Relaxed surfaces of GaMgF5 (C2/c)

Miller indices refer to the conventional cell with roughly a = 8.2 Å, b = 6.1 Å, c = 7.2 Å, beta = 115.5°. A slab's termination, or an adsorbate's site, needn't be the most stable one. Unless it was free, the lattice is the bulk crystal's, which may come from another functional.

A (11-2) slab (40 F, 8 Ga and 8 Mg atoms), relaxed in r2SCAN with the first 24 atoms held:
56
Lattice="5.1503 0 0 -0.6142 10.2469 0 0 0 26.2443" pbc="T T F"
F 4.429 5.007 10.962
F 4.629 2.19 11.37
Mg 3.237 3.501 11.469
F 1.782 4.745 11.513
Ga 0.92 1.051 11.562
Ga 0.613 6.174 11.562
F 4.594 7.604 11.611
Mg 3.139 8.848 11.655
F 1.747 10.158 11.754
F 1.946 7.341 12.162
F 1.718 2.155 12.844
F 4.407 10.199 12.774
F 3.657 3.713 13.4
F 0.353 5.916 13.47
F 2.815 8.773 14.083
F 3.014 5.956 14.491
Mg 1.622 7.267 14.59
F 0.167 8.511 14.633
F 3.593 1.123 14.731
Ga 4.455 4.817 14.682
Ga 4.148 9.94 14.682
Mg 2.139 2.367 14.775
F 0.746 3.677 14.874
F 0.946 0.86 15.282
F 2.997 8.693 7.216
F 0.922 6.322 7.285
F 0.876 1.176 7.966
F 3.427 1.083 8.165
F 1.021 3.76 8.208
Ga 1.952 7.554 8.246
F 0.487 8.687 8.284
F 3.35 6.313 8.407
Mg 4.118 9.856 8.403
Ga 2.171 2.358 8.475
Mg -0.241 5.228 8.53
F 3.525 3.62 8.809
F 0.943 6.437 9.704
F 2.771 8.579 9.692
F -0.541 10.212 10.308
F 2.003 2.191 10.36
F 3.372 3.677 15.884
F 0.152 5.903 15.936
F 3.818 9.677 16.54
F 1.99 7.535 16.552
F 1.85 2.248 17.436
Mg 0.465 0.639 17.714
Ga 3.204 3.51 17.77
Mg 0.643 6.259 17.841
F 1.411 9.801 17.837
F 4.354 2.107 18.036
F 4.274 7.428 17.96
Ga 2.809 8.56 17.998
F 1.948 4.784 18.079
F 4.499 4.691 18.278
F 1.764 7.421 19.028
F 3.839 9.792 18.959

A (10-2) slab (60 F, 12 Ga and 12 Mg atoms), relaxed in r2SCAN with the first 28 atoms held:
84
Lattice="6.0346 0 0 0 14.971 0 0 0 24.2303" pbc="T T F"
F 4.215 7.336 10.805
F 1.819 14.822 10.805
F 0.232 1.855 11.12
F 5.802 9.341 11.12
Ga 0 0.024 11.204
Mg 0.179 3.767 11.204
F 2.344 3.767 11.204
Ga 0 7.51 11.204
F 3.691 11.253 11.204
Mg 5.856 11.253 11.204
F 0.232 5.679 11.287
F 5.802 13.165 11.287
F 4.215 0.198 11.602
F 1.819 7.683 11.602
F 4.837 3.606 12.628
F 1.198 11.091 12.628
F 3.25 5.61 12.943
F 2.785 13.096 12.943
F 0.674 0.036 13.026
Mg 2.838 0.036 13.026
Ga 3.017 3.779 13.026
Mg 3.196 7.522 13.026
F 5.361 7.522 13.026
Ga 3.017 11.265 13.026
F 2.785 1.948 13.11
F 3.25 9.434 13.11
F 1.198 3.953 13.425
F 4.837 11.438 13.425
F 5.837 1.857 7.213
F 0.198 9.343 7.213
F 6.02 5.63 7.265
F 1.98 7.416 7.318
F 0.015 13.115 7.265
F 4.055 14.902 7.318
Ga 5.83 0.003 7.61
F 3.692 3.77 7.564
Ga 0.205 7.488 7.61
F 2.343 11.256 7.564
Mg 5.605 3.752 7.838
Mg 0.43 11.238 7.838
F 1.557 0.095 7.968
F 4.477 7.581 7.968
F 1.146 3.583 8.949
F 4.889 11.069 8.949
Mg 3.074 0.004 9.211
Mg 2.961 7.489 9.211
Ga 2.977 3.75 9.305
F 2.778 5.581 9.33
Ga 3.058 11.235 9.305
F 3.256 13.067 9.33
F 5.325 0.013 9.415
F 3.2 1.918 9.427
F 0.71 7.499 9.415
F 2.835 9.403 9.427
F 4.847 3.923 9.753
F 1.188 11.409 9.753
F 1.829 7.366 14.477
F 4.205 14.851 14.477
F 5.852 1.886 14.803
F 3.727 3.79 14.815
F 0.182 9.371 14.803
F 2.307 11.276 14.815
Ga 0.041 0.054 14.926
F 5.796 5.708 14.9
Ga 5.994 7.539 14.926
F 0.239 13.193 14.9
Mg 5.978 3.8 15.019
Mg 0.057 11.285 15.019
F 1.871 0.22 15.281
F 4.163 7.706 15.281
F 1.46 3.709 16.263
F 4.575 11.194 16.263
Mg 3.447 0.051 16.392
Mg 2.588 7.537 16.392
Ga 3.222 3.801 16.62
Ga 2.812 11.286 16.62
F 5.36 0.033 16.666
F 0.674 7.519 16.666
F 4.997 3.873 16.912
F 1.037 11.358 16.912
F 3.215 1.946 17.017
F 3.003 5.659 16.965
F 2.82 9.432 17.017
F 3.032 13.145 16.965

A (11-1) slab (60 F, 12 Ga and 12 Mg atoms), relaxed in r2SCAN with the first 30 atoms held:
84
Lattice="7.2622 0 0 -1.4194 10.2024 0 0 0 27.655" pbc="T T F"
F 3.444 1.051 11.605
F 2.734 6.152 11.605
F 0.897 0.3 11.898
F 0.187 5.401 11.898
Ga 1.798 1.881 12.22
Ga 1.088 6.982 12.22
F 2.698 3.461 12.542
F 1.988 8.562 12.542
F 0.152 2.71 12.835
F -0.558 7.811 12.835
Mg 3.633 4.997 13.199
Mg 2.924 10.098 13.199
F 5.36 4.033 13.396
F 4.651 9.134 13.396
F 5.234 1.488 13.778
F 4.524 6.59 13.778
F 2.342 1.15 13.854
F 1.632 6.252 13.854
Ga 6.328 2.821 14.443
Ga 5.618 7.922 14.443
F 3.051 4.491 15.031
F 2.341 9.592 15.031
F 0.159 4.153 15.107
F -0.551 9.254 15.107
F 0.033 1.609 15.489
F -0.677 6.71 15.489
Mg 1.759 0.645 15.686
Mg 1.05 5.746 15.686
F 5.241 2.931 16.05
F 4.532 8.033 16.05
F 5.136 9.758 6.407
F -0.37 4.389 6.549
F 0.436 9.488 7.31
Ga 0.252 0.132 7.732
F 1.016 1.817 7.831
Ga -0.701 5.322 7.955
F 0.151 6.875 8.015
F 4.846 5.739 8.341
F 5.95 0.857 8.626
Mg 1.068 8.427 8.827
Mg 1.942 3.047 8.935
F 2.73 7.372 9.047
F 3.671 2.315 9.106
F 2.555 4.815 9.226
F -0.177 4.305 9.365
F -0.874 9.419 9.371
F 2.062 9.946 9.372
Ga 3.734 6.107 9.913
Ga 4.664 0.993 9.979
F 1.205 2.574 10.599
F 4.941 7.359 10.553
F 0.501 7.707 10.6
F 5.651 2.289 10.839
F 4.721 4.847 10.946
F 4.077 9.927 11.108
Mg 5.783 8.969 11.232
Mg 6.424 3.912 11.336
F 2.693 2.164 16.513
F 1.989 7.221 16.468
Ga 3.675 3.742 16.608
Ga 2.952 8.824 16.634
F 4.225 5.466 17.019
F 5.198 0.177 17.239
F 1.711 4.562 17.328
F 1.388 9.534 17.443
F 0.674 0.353 17.576
Mg 5.187 6.577 18.223
F -0.641 7.83 18.196
F 3.562 8.019 18.315
F 4.026 3.345 18.379
F 6.536 5.163 18.363
Mg 6.333 0.89 18.615
F -0.161 2.675 18.706
Ga 0.749 4.231 18.891
Ga 0.063 9.401 18.873
Mg 3.364 2.128 19.628
F 2.207 0.694 19.71
Mg 2.584 7.116 19.692
F 1.307 5.741 19.805
F 5.727 9.717 19.782
F 4.993 1.309 19.91
F 4.239 6.258 19.894
F 1.934 3.347 20.013
F 1.25 8.419 19.961

A (10-1) slab (40 F, 8 Ga and 8 Mg atoms), relaxed in r2SCAN:
56
Lattice="6.0346 0 0 0 8.3041 0 0 0 28.9215" pbc="T T F"
F 0.108 8.107 6.296
F 3.885 0.073 7.814
Ga 5.725 0.209 7.925
F 5.752 1.946 8.518
F 1.33 8.106 8.691
Mg 3.048 7.785 9.448
F 5.157 7.387 9.564
F 3.747 3.52 9.683
Mg 5.656 3.244 9.933
F 0.107 5.067 10.212
F 3.372 0.983 10.507
F 1.24 2.565 10.725
F 2.028 6.732 10.787
Ga 0.121 6.711 11.099
Ga 3.045 2.67 11.181
F 4.921 2.598 11.703
F 0.311 0.116 11.786
F 4.46 6.47 11.798
F 2.753 4.235 12.074
F 2.425 1.769 12.804
F 0.763 5.928 12.793
Mg 2.907 5.957 12.844
Mg 0.291 1.71 12.918
F 0.291 3.465 13.735
F 2.833 7.617 13.765
F 4.879 0.967 14.007
F 4.232 5.136 14.141
Ga 0.058 5.147 14.443
Ga 3.076 0.995 14.479
F 1.214 1.006 14.781
F 1.861 5.176 14.915
F 3.308 2.677 15.187
F 5.851 6.83 15.157
Mg 3.308 4.433 16.003
F 3.781 0.214 16.129
Mg 5.924 0.186 16.077
F 5.442 4.373 16.118
F 5.77 1.907 16.847
F 3.329 6.026 17.136
F 1.443 7.977 17.123
F 1.904 3.545 17.218
Ga 0.028 3.473 17.74
Ga 3.139 7.736 17.823
F 5.045 7.715 18.135
F 4.257 3.577 18.196
F 0.354 5.16 18.415
F 3.124 1.075 18.71
Mg 2.639 2.898 18.988
F 0.73 2.622 19.238
F 2.14 7.06 19.358
Mg 0.03 6.661 19.474
F 4.347 6.34 20.231
F 2.735 4.196 20.404
Ga 2.708 5.933 20.997
F 0.868 6.069 21.108
F 3.125 6.34 22.625
